Relaxed crystal structures

Mg16NiTi15O48 (R3), relaxed in r2SCAN:
{"group": "R3", "cell": {"a": 10.12, "c": 27.378}, "sites": [["Mg", "3a", 0, 0, 0.998], ["Mg", "3a", 0, 0, 0.2479], ["Mg", "3a", 0, 0, 0.4982], ["Mg", "3a", 0, 0, 0.748], ["Mg", "9b", 0.5013, -0.0005, -0.0021], ["Mg", "9b", 0.5, 0.0001, 0.2476], ["Mg", "9b", 0.5017, 0.004, 0.4969], ["Mg", "9b", 0.4974, -0.005, 0.7488], ["Ni", "3a", 0, 0, 0.099], ["Ti", "3a", 0, 0, 0.3555], ["Ti", "3a", 0, 0, 0.6046], ["Ti", "3a", 0, 0, 0.8549], ["Ti", "9b", 0.4997, -0.0004, 0.1051], ["Ti", "9b", 0.4977, -0.0006, 0.355], ["Ti", "9b", 0.4995, 0, 0.6048], ["Ti", "9b", 0.4994, -0.0033, 0.8546], ["O", "9b", 0.0217, 0.1695, 0.1337], ["O", "9b", 0.5205, 0.1734, 0.1345], ["O", "9b", 0.0209, 0.6719, 0.1352], ["O", "9b", 0.5236, 0.6746, 0.1349], ["O", "9b", 0.0212, 0.1735, 0.635], ["O", "9b", 0.5209, 0.1734, 0.6349], ["O", "9b", 0.0233, 0.6729, 0.6356], ["O", "9b", 0.5214, 0.6739, 0.6349], ["O", "9b", 0.1568, 0.1402, 0.0532], ["O", "9b", 0.6609, 0.1456, 0.0514], ["O", "9b", 0.1601, 0.6469, 0.0518], ["O", "9b", 0.6592, 0.6452, 0.0512], ["O", "9b", 0.1609, 0.1454, 0.5516], ["O", "9b", 0.6593, 0.1446, 0.5522], ["O", "9b", 0.1598, 0.6451, 0.5514], ["O", "9b", 0.6598, 0.6445, 0.551]]}

Mg15Ti16RuO48 (R3), relaxed in r2SCAN:
{"group": "R3", "cell": {"a": 10.126, "c": 27.559}, "sites": [["Ru", "3a", 0, 0, 0.0078], ["Mg", "3a", 0, 0, 0.2503], ["Mg", "3a", 0, 0, 0.5], ["Mg", "3a", 0, 0, 0.7487], ["Mg", "9b", 0.5003, 0.0016, 0.0003], ["Mg", "9b", 0.5002, -0.0008, 0.2495], ["Mg", "9b", 0.4999, -0.001, 0.5002], ["Mg", "9b", 0.4997, 0.0059, 0.7515], ["Ti", "3a", 0, 0, 0.1081], ["Ti", "3a", 0, 0, 0.3569], ["Ti", "3a", 0, 0, 0.6072], ["Ti", "3a", 0, 0, 0.857], ["Ti", "9b", 0.5033, 0.0023, 0.1067], ["Ti", "9b", 0.5037, 0.0069, 0.3559], ["Ti", "9b", 0.502, 0.0008, 0.6067], ["Ti", "9b", 0.4986, -0.0003, 0.8573], ["O", "9b", 0.0201, 0.1734, 0.1379], ["O", "9b", 0.5219, 0.1739, 0.1365], ["O", "9b", 0.0219, 0.674, 0.137], ["O", "9b", 0.5207, 0.6711, 0.1369], ["O", "9b", 0.0219, 0.1739, 0.6365], ["O", "9b", 0.5207, 0.1726, 0.6368], ["O", "9b", 0.0208, 0.6742, 0.6363], ["O", "9b", 0.5184, 0.6726, 0.6366], ["O", "9b", 0.1597, 0.1546, 0.0558], ["O", "9b", 0.6614, 0.1441, 0.053], ["O", "9b", 0.1602, 0.6443, 0.0536], ["O", "9b", 0.6631, 0.647, 0.0531], ["O", "9b", 0.1603, 0.1447, 0.5533], ["O", "9b", 0.6604, 0.1455, 0.5538], ["O", "9b", 0.1599, 0.6459, 0.5531], ["O", "9b", 0.6591, 0.6455, 0.5539]]}

Mg15Ti16OsO48 (R3), relaxed in r2SCAN:
{"group": "R3", "cell": {"a": 10.117, "c": 27.611}, "sites": [["Os", "3a", 0, 0, 0.0086], ["Mg", "3a", 0, 0, 0.2503], ["Mg", "3a", 0, 0, 0.4999], ["Mg", "3a", 0, 0, 0.7478], ["Mg", "9b", 0.501, 0.0028, 0.0006], ["Mg", "9b", 0.5004, -0.001, 0.2494], ["Mg", "9b", 0.4998, -0.0016, 0.5002], ["Mg", "9b", 0.4996, 0.0078, 0.752], ["Ti", "3a", 0, 0, 0.1089], ["Ti", "3a", 0, 0, 0.3569], ["Ti", "3a", 0, 0, 0.6074], ["Ti", "3a", 0, 0, 0.8567], ["Ti", "9b", 0.5052, 0.0036, 0.1065], ["Ti", "9b", 0.5057, 0.0112, 0.3555], ["Ti", "9b", 0.5035, 0.0025, 0.6062], ["Ti", "9b", 0.4981, 0.0001, 0.8573], ["O", "9b", 0.0196, 0.1735, 0.1385], ["O", "9b", 0.522, 0.1741, 0.1363], ["O", "9b", 0.0223, 0.6744, 0.1372], ["O", "9b", 0.5206, 0.6703, 0.137], ["O", "9b", 0.0225, 0.1746, 0.6364], ["O", "9b", 0.5202, 0.1725, 0.6367], ["O", "9b", 0.0209, 0.674, 0.6362], ["O", "9b", 0.5143, 0.6712, 0.6363], ["O", "9b", 0.1578, 0.1567, 0.0566], ["O", "9b", 0.6613, 0.1428, 0.0531], ["O", "9b", 0.1605, 0.6442, 0.0536], ["O", "9b", 0.6643, 0.6482, 0.0529], ["O", "9b", 0.1604, 0.1444, 0.5533], ["O", "9b", 0.6604, 0.1454, 0.554], ["O", "9b", 0.16, 0.6464, 0.5528], ["O", "9b", 0.6586, 0.6457, 0.554]]}

Mg15ZrTi16O48 (R3), relaxed in r2SCAN:
{"group": "R3", "cell": {"a": 10.177, "c": 27.512}, "sites": [["Zr", "3a", 0, 0, -0.002], ["Mg", "3a", 0, 0, 0.25], ["Mg", "3a", 0, 0, 0.4999], ["Mg", "3a", 0, 0, 0.7511], ["Mg", "9b", 0.5002, -0.002, 0.0001], ["Mg", "9b", 0.4989, -0.0007, 0.2496], ["Mg", "9b", 0.4995, -0.0007, 0.4997], ["Mg", "9b", 0.5002, 0.0004, 0.7501], ["Ti", "3a", 0, 0, 0.1082], ["Ti", "3a", 0, 0, 0.3572], ["Ti", "3a", 0, 0, 0.6065], ["Ti", "3a", 0, 0, 0.8569], ["Ti", "9b", 0.5, -0.0002, 0.1071], ["Ti", "9b", 0.4936, -0.0099, 0.3563], ["Ti", "9b", 0.5081, 0.0095, 0.6048], ["Ti", "9b", 0.5, 0.0015, 0.8566], ["O", "9b", 0.0215, 0.1739, 0.137], ["O", "9b", 0.5214, 0.1731, 0.137], ["O", "9b", 0.0209, 0.6732, 0.1367], ["O", "9b", 0.5215, 0.6736, 0.1369], ["O", "9b", 0.0198, 0.173, 0.6371], ["O", "9b", 0.5215, 0.1756, 0.6368], ["O", "9b", 0.0234, 0.6756, 0.6369], ["O", "9b", 0.523, 0.6743, 0.6368], ["O", "9b", 0.1598, 0.1445, 0.0532], ["O", "9b", 0.6572, 0.1456, 0.0539], ["O", "9b", 0.1599, 0.6457, 0.0536], ["O", "9b", 0.6594, 0.6455, 0.0535], ["O", "9b", 0.1594, 0.1451, 0.5535], ["O", "9b", 0.6603, 0.1458, 0.5537], ["O", "9b", 0.1613, 0.6461, 0.5539], ["O", "9b", 0.6594, 0.6449, 0.5533]]}

Mg15PtTi16O48 (P1), relaxed in r2SCAN:
{"group": "P1", "cell": {"a": 10.21, "b": 10.123, "c": 10.962, "alpha": 62.29, "beta": 61.45, "gamma": 59.92}, "sites": [["Pt", "1a", -0.0001, 0.0006, 0.987], ["Mg", "1a", 0.2513, 0.2516, 0.2502], ["Mg", "1a", 0.5008, 0.4977, 0.5001], ["Mg", "1a", 0.7471, 0.7491, 0.7507], ["Mg", "1a", 1.0008, 0.5006, 1.0006], ["Mg", "1a", 0.4996, 0.5011, 0.9997], ["Mg", "1a", 0.4974, 0.999, 0.9997], ["Mg", "1a", 0.2539, 0.7465, 0.2559], ["Mg", "1a", 0.7506, 0.75, 0.2472], ["Mg", "1a", 0.7532, 0.2455, 0.2517], ["Mg", "1a", 0.4997, 1.0003, 0.5001], ["Mg", "1a", 0.9987, 0.0001, 0.5037], ["Mg", "1a", 0, 0.5024, 0.4997], ["Mg", "1a", 0.7411, 0.2603, 0.7425], ["Mg", "1a", 0.25, 0.2491, 0.749], ["Mg", "1a", 0.2502, 0.7443, 0.7491], ["Ti", "1a", 0.0997, 0.1103, 0.6749], ["Ti", "1a", 0.3539, 0.3557, 0.9297], ["Ti", "1a", 0.6107, 0.6057, 0.179], ["Ti", "1a", 0.8548, 0.8588, 0.4274], ["Ti", "1a", 0.1043, 0.6088, 0.6792], ["Ti", "1a", 0.6031, 0.6112, 0.6799], ["Ti", "1a", 0.6054, 0.1068, 0.678], ["Ti", "1a", 0.3484, 0.8585, 0.9359], ["Ti", "1a", 0.8536, 0.8679, 0.9193], ["Ti", "1a", 0.85, 0.3602, 0.934], ["Ti", "1a", 0.6018, 0.1058, 0.18], ["Ti", "1a", 0.1086, 0.1091, 0.1828], ["Ti", "1a", 0.1079, 0.608, 0.1814], ["Ti", "1a", 0.8557, 0.3604, 0.426], ["Ti", "1a", 0.3565, 0.3555, 0.4298], ["Ti", "1a", 0.3569, 0.8563, 0.4296], ["O", "1a", 0.9635, 0.2933, 0.5853], ["O", "1a", 0.2856, 0.1572, 0.5898], ["O", "1a", 0.1647, 0.9622, 0.5851], ["O", "1a", 0.9637, 0.7878, 0.5913], ["O", "1a", 0.7874, 0.6583, 0.5912], ["O", "1a", 0.6581, 0.9623, 0.5884], ["O", "1a", 0.4629, 0.7891, 0.5911], ["O", "1a", 0.7818, 0.165, 0.581], ["O", "1a", 0.156, 0.4619, 0.5924], ["O", "1a", 0.4613, 0.287, 0.5902], ["O", "1a", 0.2892, 0.6559, 0.5903], ["O", "1a", 0.657, 0.4668, 0.5881], ["O", "1a", 0.4744, 0.7809, 0.0879], ["O", "1a", 0.7906, 0.6552, 0.0907], ["O", "1a", 0.6613, 0.4564, 0.0903], ["O", "1a", 0.467, 0.2887, 0.0902], ["O", "1a", 0.2925, 0.1632, 0.091], ["O", "1a", 0.1586, 0.4664, 0.09], ["O", "1a", 0.9666, 0.2858, 0.0891], ["O", "1a", 0.2899, 0.6574, 0.0935], ["O", "1a", 0.6595, 0.9643, 0.0848], ["O", "1a", 0.9629, 0.7898, 0.0913], ["O", "1a", 0.7917, 0.1504, 0.0918], ["O", "1a", 0.1903, 0.9571, 0.1], ["O", "1a", 0.8988, 0.0437, 0.7927], ["O", "1a", 0.0396, 0.2074, 0.8425], ["O", "1a", 0.2084, 0.8993, 0.8435], ["O", "1a", 0.9071, 0.5368, 0.8406], ["O", "1a", 0.5341, 0.7143, 0.842], ["O", "1a", 0.7077, 0.9062, 0.8399], ["O", "1a", 0.4096, 0.5369, 0.8402], ["O", "1a", 0.5362, 0.2135, 0.8376], ["O", "1a", 0.2135, 0.4068, 0.841], ["O", "1a", 0.4037, 0.0375, 0.8396], ["O", "1a", 0.0375, 0.7126, 0.8399], ["O", "1a", 0.7161, 0.4053, 0.8407], ["O", "1a", 0.4096, 0.5356, 0.342], ["O", "1a", 0.5404, 0.7113, 0.3394], ["O", "1a", 0.716, 0.4068, 0.3386], ["O", "1a", 0.4118, 0.0384, 0.3376], ["O", "1a", 0.0408, 0.2138, 0.3415], ["O", "1a", 0.2148, 0.4088, 0.3398], ["O", "1a", 0.9112, 0.0372, 0.3401], ["O", "1a", 0.0402, 0.713, 0.3413], ["O", "1a", 0.7151, 0.9058, 0.3397], ["O", "1a", 0.9086, 0.5415, 0.3378], ["O", "1a", 0.54, 0.212, 0.3396], ["O", "1a", 0.2151, 0.906, 0.346]]}

Mg16Ti15WO48 (P1), no spin, relaxed in r2SCAN:
{"group": "P1", "cell": {"a": 10.157, "b": 10.152, "c": 10.873, "alpha": 62.2, "beta": 62.23, "gamma": 60}, "sites": [["W", "1a", 0.1022, 0.1051, 0.6926], ["Mg", "1a", 0.9963, 0.997, 0.0094], ["Mg", "1a", 0.2496, 0.25, 0.2516], ["Mg", "1a", 0.4981, 0.501, 0.5002], ["Mg", "1a", 0.7501, 0.75, 0.7507], ["Mg", "1a", -0.0004, 0.5002, 0.0001], ["Mg", "1a", 0.4999, 0.4998, -0.0004], ["Mg", "1a", 0.5009, 0.0012, 0.0001], ["Mg", "1a", 0.2498, 0.7487, 0.2517], ["Mg", "1a", 0.75, 0.7496, 0.2502], ["Mg", "1a", 0.7502, 0.2492, 0.249], ["Mg", "1a", 0.5034, -0.0015, 0.4974], ["Mg", "1a", 0.0003, -0.0002, 0.5006], ["Mg", "1a", 0.0011, 0.5043, 0.4973], ["Mg", "1a", 0.7427, 0.2523, 0.7524], ["Mg", "1a", 0.2529, 0.2527, 0.7492], ["Mg", "1a", 0.2525, 0.745, 0.7494], ["Ti", "1a", 0.3557, 0.3572, 0.9304], ["Ti", "1a", 0.6049, 0.607, 0.1802], ["Ti", "1a", 0.8572, 0.858, 0.4289], ["Ti", "1a", 0.1049, 0.6074, 0.6796], ["Ti", "1a", 0.6085, 0.6073, 0.6787], ["Ti", "1a", 0.609, 0.1054, 0.6793], ["Ti", "1a", 0.3605, 0.856, 0.933], ["Ti", "1a", 0.8559, 0.854, 0.9318], ["Ti", "1a", 0.8543, 0.3587, 0.9324], ["Ti", "1a", 0.6057, 0.1081, 0.1799], ["Ti", "1a", 0.1076, 0.1064, 0.1802], ["Ti", "1a", 0.108, 0.6054, 0.1795], ["Ti", "1a", 0.8532, 0.3584, 0.4275], ["Ti", "1a", 0.3581, 0.3533, 0.4312], ["Ti", "1a", 0.3569, 0.8573, 0.4288], ["O", "1a", 0.9672, 0.2887, 0.5952], ["O", "1a", 0.293, 0.1582, 0.5838], ["O", "1a", 0.1607, 0.9603, 0.5906], ["O", "1a", 0.963, 0.7897, 0.5893], ["O", "1a", 0.7894, 0.6583, 0.5895], ["O", "1a", 0.6589, 0.9637, 0.5889], ["O", "1a", 0.4647, 0.7881, 0.5897], ["O", "1a", 0.7904, 0.1591, 0.5906], ["O", "1a", 0.1578, 0.4628, 0.5907], ["O", "1a", 0.465, 0.2883, 0.5898], ["O", "1a", 0.2883, 0.6579, 0.59], ["O", "1a", 0.66, 0.4623, 0.5891], ["O", "1a", 0.4622, 0.7909, 0.0872], ["O", "1a", 0.7881, 0.6568, 0.0908], ["O", "1a", 0.6586, 0.4641, 0.088], ["O", "1a", 0.4628, 0.2892, 0.0897], ["O", "1a", 0.2886, 0.1577, 0.0906], ["O", "1a", 0.1579, 0.4627, 0.0903], ["O", "1a", 0.9636, 0.2883, 0.0901], ["O", "1a", 0.2882, 0.6592, 0.0882], ["O", "1a", 0.6602, 0.9639, 0.0883], ["O", "1a", 0.9634, 0.7879, 0.0905], ["O", "1a", 0.7889, 0.1582, 0.0892], ["O", "1a", 0.1581, 0.9634, 0.09], ["O", "1a", 0.9085, 0.0398, 0.8344], ["O", "1a", 0.0422, 0.2115, 0.8399], ["O", "1a", 0.2105, 0.9119, 0.8367], ["O", "1a", 0.909, 0.5412, 0.8394], ["O", "1a", 0.5383, 0.7135, 0.8394], ["O", "1a", 0.7106, 0.909, 0.84], ["O", "1a", 0.4094, 0.5374, 0.8397], ["O", "1a", 0.5367, 0.2134, 0.8406], ["O", "1a", 0.2134, 0.4084, 0.8405], ["O", "1a", 0.4071, 0.0394, 0.8384], ["O", "1a", 0.0397, 0.7134, 0.8408], ["O", "1a", 0.715, 0.4078, 0.8386], ["O", "1a", 0.41, 0.5386, 0.3382], ["O", "1a", 0.5396, 0.7123, 0.3393], ["O", "1a", 0.7139, 0.4068, 0.3385], ["O", "1a", 0.4091, 0.0383, 0.3389], ["O", "1a", 0.0385, 0.2132, 0.3425], ["O", "1a", 0.212, 0.4093, 0.3403], ["O", "1a", 0.908, 0.0394, 0.3397], ["O", "1a", 0.0387, 0.7146, 0.3393], ["O", "1a", 0.7149, 0.9072, 0.3394], ["O", "1a", 0.9075, 0.5377, 0.3414], ["O", "1a", 0.5415, 0.2122, 0.3379], ["O", "1a", 0.2126, 0.9088, 0.3395]]}

Mg16PdTi15O48 (R3), relaxed in r2SCAN:
{"group": "R3", "cell": {"a": 10.144, "c": 27.462}, "sites": [["Mg", "3a", 0, 0, 0.9965], ["Mg", "3a", 0, 0, 0.2479], ["Mg", "3a", 0, 0, 0.4984], ["Mg", "3a", 0, 0, 0.7482], ["Mg", "9b", 0.5009, -0.0008, -0.0022], ["Mg", "9b", 0.5006, -0.0001, 0.2474], ["Mg", "9b", 0.5004, 0.0005, 0.4976], ["Mg", "9b", 0.4989, -0.0002, 0.7488], ["Pd", "3a", 0, 0, 0.0986], ["Ti", "3a", 0, 0, 0.3553], ["Ti", "3a", 0, 0, 0.604], ["Ti", "3a", 0, 0, 0.8549], ["Ti", "9b", 0.5004, -0.0003, 0.1053], ["Ti", "9b", 0.4959, -0.0039, 0.3543], ["Ti", "9b", 0.4994, 0.0001, 0.6049], ["Ti", "9b", 0.4979, -0.0035, 0.8548], ["O", "9b", 0.0216, 0.1796, 0.135], ["O", "9b", 0.5217, 0.1733, 0.1347], ["O", "9b", 0.0209, 0.6725, 0.135], ["O", "9b", 0.5205, 0.6723, 0.1349], ["O", "9b", 0.0214, 0.1732, 0.6349], ["O", "9b", 0.5213, 0.1734, 0.6349], ["O", "9b", 0.0223, 0.673, 0.635], ["O", "9b", 0.5218, 0.6739, 0.6345], ["O", "9b", 0.1606, 0.1482, 0.0511], ["O", "9b", 0.6604, 0.1461, 0.0511], ["O", "9b", 0.16, 0.6456, 0.0516], ["O", "9b", 0.6599, 0.645, 0.0511], ["O", "9b", 0.1606, 0.145, 0.5516], ["O", "9b", 0.6596, 0.1451, 0.5519], ["O", "9b", 0.16, 0.645, 0.5514], ["O", "9b", 0.6597, 0.6453, 0.5516]]}

Mg16Ti15OsO48 (R3), relaxed in r2SCAN:
{"group": "R3", "cell": {"a": 10.148, "c": 27.481}, "sites": [["Mg", "3a", 0, 0, 0.9955], ["Mg", "3a", 0, 0, 0.2477], ["Mg", "3a", 0, 0, 0.4983], ["Mg", "3a", 0, 0, 0.7481], ["Mg", "9b", 0.5005, -0.0006, -0.0023], ["Mg", "9b", 0.5005, -0.0004, 0.2475], ["Mg", "9b", 0.5001, -0.0003, 0.4979], ["Mg", "9b", 0.5002, 0.0018, 0.7485], ["Os", "3a", 0, 0, 0.0992], ["Ti", "3a", 0, 0, 0.355], ["Ti", "3a", 0, 0, 0.6039], ["Ti", "3a", 0, 0, 0.8549], ["Ti", "9b", 0.5006, 0, 0.1051], ["Ti", "9b", 0.4967, -0.0038, 0.3542], ["Ti", "9b", 0.4997, 0.0005, 0.6048], ["Ti", "9b", 0.4973, -0.003, 0.8547], ["O", "9b", 0.0216, 0.1776, 0.1356], ["O", "9b", 0.5216, 0.1734, 0.1347], ["O", "9b", 0.0209, 0.6731, 0.1346], ["O", "9b", 0.5201, 0.672, 0.1347], ["O", "9b", 0.0215, 0.1733, 0.6348], ["O", "9b", 0.5214, 0.1734, 0.6348], ["O", "9b", 0.022, 0.6731, 0.6348], ["O", "9b", 0.5216, 0.6735, 0.6346], ["O", "9b", 0.1613, 0.1473, 0.0515], ["O", "9b", 0.6597, 0.1458, 0.0511], ["O", "9b", 0.1599, 0.6452, 0.0513], ["O", "9b", 0.6605, 0.6456, 0.0512], ["O", "9b", 0.1604, 0.1449, 0.5514], ["O", "9b", 0.6597, 0.145, 0.5517], ["O", "9b", 0.1603, 0.6454, 0.5514], ["O", "9b", 0.6594, 0.6455, 0.5517]]}

Mg15Ti16RuO48 (P1), relaxed in r2SCAN:
{"group": "P1", "cell": {"a": 10.118, "b": 10.128, "c": 10.857, "alpha": 62.64, "beta": 62.53, "gamma": 60.07}, "sites": [["Ru", "1a", 0.8541, 0.8548, 0.9511], ["Ti", "1a", 0.9856, 0.992, 0.9854], ["Mg", "1a", 0.2494, 0.2463, 0.2503], ["Mg", "1a", 0.501, 0.4975, 0.5011], ["Mg", "1a", 0.7501, 0.752, 0.7511], ["Mg", "1a", 0.0009, 0.5056, -0.0042], ["Mg", "1a", 0.5004, 0.4994, -0.0009], ["Mg", "1a", 0.5051, -0.0015, -0.0035], ["Mg", "1a", 0.2482, 0.7485, 0.252], ["Mg", "1a", 0.7487, 0.7488, 0.254], ["Mg", "1a", 0.7503, 0.2493, 0.251], ["Mg", "1a", 0.5006, -0.0003, 0.5011], ["Mg", "1a", -0.0008, 0.001, 0.4984], ["Mg", "1a", 0.0005, 0.502, 0.5035], ["Mg", "1a", 0.7456, 0.2575, 0.746], ["Mg", "1a", 0.2508, 0.2512, 0.7485], ["Mg", "1a", 0.2498, 0.7499, 0.749], ["Ti", "1a", 0.106, 0.1123, 0.6715], ["Ti", "1a", 0.357, 0.3569, 0.9284], ["Ti", "1a", 0.6068, 0.606, 0.1793], ["Ti", "1a", 0.8569, 0.8573, 0.4301], ["Ti", "1a", 0.1063, 0.6145, 0.6825], ["Ti", "1a", 0.6057, 0.6095, 0.6793], ["Ti", "1a", 0.6157, 0.0988, 0.683], ["Ti", "1a", 0.3559, 0.8577, 0.933], ["Ti", "1a", 0.8573, 0.3593, 0.9288], ["Ti", "1a", 0.5991, 0.1071, 0.1859], ["Ti", "1a", 0.1055, 0.107, 0.1757], ["Ti", "1a", 0.117, 0.5919, 0.189], ["Ti", "1a", 0.858, 0.3581, 0.427], ["Ti", "1a", 0.3586, 0.3568, 0.4359], ["Ti", "1a", 0.3563, 0.8547, 0.4288], ["O", "1a", 0.9639, 0.294, 0.5847], ["O", "1a", 0.2901, 0.1554, 0.5907], ["O", "1a", 0.1576, 0.9653, 0.5868], ["O", "1a", 0.964, 0.7898, 0.5879], ["O", "1a", 0.7874, 0.6581, 0.5917], ["O", "1a", 0.6595, 0.9625, 0.5883], ["O", "1a", 0.4617, 0.7906, 0.5909], ["O", "1a", 0.7898, 0.1614, 0.5866], ["O", "1a", 0.16, 0.4614, 0.5915], ["O", "1a", 0.4642, 0.2871, 0.5896], ["O", "1a", 0.2926, 0.6603, 0.5843], ["O", "1a", 0.6574, 0.466, 0.5887], ["O", "1a", 0.4594, 0.7897, 0.0899], ["O", "1a", 0.7864, 0.6582, 0.0894], ["O", "1a", 0.6592, 0.4587, 0.0903], ["O", "1a", 0.4619, 0.2892, 0.0914], ["O", "1a", 0.2881, 0.1545, 0.0892], ["O", "1a", 0.1575, 0.4614, 0.0918], ["O", "1a", 0.9626, 0.2904, 0.0888], ["O", "1a", 0.2906, 0.6533, 0.0933], ["O", "1a", 0.6503, 0.9665, 0.096], ["O", "1a", 0.9667, 0.7871, 0.1011], ["O", "1a", 0.7988, 0.1443, 0.0871], ["O", "1a", 0.146, 0.9635, 0.0867], ["O", "1a", 0.9066, 0.0572, 0.8304], ["O", "1a", 0.039, 0.2084, 0.8424], ["O", "1a", 0.2016, 0.9062, 0.847], ["O", "1a", 0.9066, 0.5379, 0.8392], ["O", "1a", 0.5352, 0.7155, 0.8407], ["O", "1a", 0.7083, 0.9152, 0.8335], ["O", "1a", 0.408, 0.5383, 0.8398], ["O", "1a", 0.5385, 0.2148, 0.8396], ["O", "1a", 0.2148, 0.4045, 0.841], ["O", "1a", 0.4027, 0.0375, 0.8414], ["O", "1a", 0.0498, 0.7055, 0.8322], ["O", "1a", 0.7131, 0.4087, 0.8404], ["O", "1a", 0.4086, 0.538, 0.3394], ["O", "1a", 0.5387, 0.7137, 0.3384], ["O", "1a", 0.713, 0.4104, 0.3375], ["O", "1a", 0.4083, 0.0385, 0.3399], ["O", "1a", 0.0382, 0.2136, 0.3374], ["O", "1a", 0.2134, 0.4059, 0.3414], ["O", "1a", 0.908, 0.0389, 0.3388], ["O", "1a", 0.0393, 0.7108, 0.3433], ["O", "1a", 0.7123, 0.9063, 0.3426], ["O", "1a", 0.9074, 0.539, 0.34], ["O", "1a", 0.5398, 0.2132, 0.34], ["O", "1a", 0.2137, 0.9087, 0.337]]}
